Relaxed structures: InP/In0.0625Al0.9375As on InP(001)

Each layer is strained to the substrate's lattice, and an alloy is one quasirandom cell.

A superlattice of the two layers (Al22As24In26P24), relaxed in r2SCAN:
96
Lattice="8.3226 0 0 0 8.3226 0 0 0 34.1396" pbc="T T T"
In 0 0 0.712
In 4.161 0 0.723
In 0 4.161 0.718
In 4.161 4.161 0.763
P 2.077 0 2.193
P 6.245 0 2.193
P 2.069 4.161 2.209
P 6.254 4.161 2.209
In 2.077 2.077 3.675
In 6.246 2.077 3.675
In 2.077 6.246 3.675
In 6.246 6.245 3.675
P 0 2.079 5.15
P 4.161 2.08 5.144
P 0 6.244 5.15
P 4.161 6.242 5.144
In 0 0 6.62
In 4.161 0 6.618
In 0 4.161 6.62
In 4.161 4.161 6.619
P 2.08 0 8.088
P 6.243 0 8.089
P 2.08 4.161 8.093
P 6.242 4.161 8.093
In 2.078 2.077 9.563
In 6.245 2.077 9.563
In 2.078 6.245 9.563
In 6.245 6.245 9.563
P 0 2.076 11.043
P 4.161 2.069 11.028
P 0 6.246 11.043
P 4.161 6.253 11.028
In 0 0 12.526
In 4.161 0 12.518
In 0 4.161 12.509
In 4.161 4.161 12.474
P 2.084 0 14.003
P 6.239 0 14.003
P 2.101 4.161 13.957
P 6.222 4.161 13.957
In 2.103 2.101 15.451
In 6.219 2.101 15.451
In 2.103 6.222 15.451
In 6.219 6.222 15.451
P 0 2.186 16.89
P 0 6.136 16.89
P 4.161 2.082 16.984
P 4.161 6.24 16.984
In 0 0 18.227
Al 4.161 0 18.229
Al 0 4.161 18.22
Al 4.161 4.161 18.23
As 2.08 4.161 19.595
As 6.243 4.161 19.595
As 2.179 0 19.68
As 6.144 0 19.68
Al 2.096 2.097 20.986
Al 6.227 2.097 20.986
Al 2.096 6.226 20.986
Al 6.227 6.226 20.986
As 0 2.08 22.331
As 0 6.242 22.331
As 4.161 2.091 22.358
As 4.161 6.231 22.358
Al 0 0 23.7
Al 4.161 0 23.707
Al 0 4.161 23.696
Al 4.161 4.161 23.703
As 2.091 4.161 25.047
As 6.232 4.161 25.047
As 2.079 0 25.071
As 6.243 0 25.071
Al 2.095 2.094 26.416
Al 6.228 2.094 26.416
Al 2.095 6.228 26.416
Al 6.228 6.228 26.416
As 0 2.176 27.726
As 0 6.146 27.726
As 4.161 2.08 27.806
As 4.161 6.243 27.806
In 0 0 29.187
Al 4.161 0 29.181
Al 0 4.161 29.177
Al 4.161 4.161 29.175
As 2.083 4.161 30.547
As 6.24 4.161 30.547
As 2.182 0 30.641
As 6.14 0 30.641
Al 2.098 2.1 31.946
Al 6.224 2.1 31.946
Al 2.098 6.222 31.946
Al 6.224 6.222 31.946
As 0 2.083 33.257
As 4.161 2.103 33.299
As 0 6.24 33.257
As 4.161 6.22 33.299
